Relaxed structures: Ta(110) on ZrO2-ended BaZrO3(001) (cubic perovskite structure)

The metal film is strained to fit the substrate, and the learned potential PET-MAD placed it. DFT then relaxed the substrate's upper half and the film's two nearest planes, with the rest of the film rigid.

The substrate's slab alone (8 Ba, 24 O and 8 Zr atoms), relaxed in r2SCAN+rVV10:
40
Lattice="8.3866 0 0 0 8.3866 0 0 0 26.7234" pbc="T T F"
O 2.098 2.1 5.5
O 6.292 2.1 5.5
O 2.098 6.293 5.5
O 6.292 6.293 5.5
Ba 4.192 4.19 5.616
Ba 8.385 4.19 5.616
Ba 4.192 8.383 5.616
Ba 8.385 8.383 5.616
O 2.097 0 7.541
O 6.29 0 7.541
O 0 2.097 7.541
Zr 2.097 2.097 7.541
O 4.193 2.097 7.541
Zr 6.29 2.097 7.541
O 2.097 4.193 7.541
O 6.29 4.193 7.541
O 0 6.29 7.541
Zr 2.097 6.29 7.541
O 4.193 6.29 7.541
Zr 6.29 6.29 7.541
O 2.096 2.096 9.697
O 6.289 2.096 9.697
O 2.096 6.289 9.697
O 6.289 6.289 9.697
Ba 0 -0.001 9.779
Ba 4.193 -0.001 9.779
Ba 0 4.193 9.779
Ba 4.193 4.193 9.779
Zr 2.096 2.095 11.671
O 4.192 2.095 11.702
Zr 6.289 2.095 11.671
O 8.385 2.095 11.702
O 2.095 4.192 11.702
O 6.288 4.192 11.702
Zr 2.096 6.288 11.671
O 4.192 6.288 11.702
Zr 6.289 6.288 11.671
O 8.385 6.288 11.703
O 2.095 8.385 11.702
O 6.288 8.385 11.702

The strained film alone (36 Ta atoms), relaxed in r2SCAN+rVV10:
36
Lattice="8.3866 0 0 0 8.3866 0 0 0 26.7234" pbc="T T F"
Ta 5.423 0.2 14.028
Ta 8.218 1.132 14.028
Ta 2.627 2.064 14.028
Ta 5.423 2.996 14.028
Ta 8.218 3.928 14.028
Ta 2.627 4.86 14.028
Ta 5.423 5.791 14.028
Ta 8.218 6.723 14.028
Ta 2.627 7.655 14.028
Ta 1.229 0.2 16.24
Ta 4.025 1.132 16.24
Ta 6.82 2.064 16.24
Ta 1.229 2.996 16.24
Ta 4.025 3.928 16.24
Ta 6.82 4.86 16.24
Ta 1.229 5.791 16.24
Ta 4.025 6.723 16.24
Ta 6.82 7.655 16.24
Ta 5.423 0.2 18.539
Ta 8.218 1.132 18.539
Ta 2.627 2.064 18.539
Ta 5.423 2.996 18.539
Ta 8.218 3.928 18.539
Ta 2.627 4.859 18.539
Ta 5.423 5.791 18.539
Ta 8.218 6.723 18.539
Ta 2.627 7.655 18.539
Ta 1.23 0.2 20.869
Ta 4.025 1.132 20.869
Ta 6.821 2.064 20.869
Ta 1.23 2.996 20.869
Ta 4.025 3.928 20.869
Ta 6.821 4.859 20.869
Ta 1.23 5.791 20.869
Ta 4.025 6.723 20.869
Ta 6.821 7.655 20.869
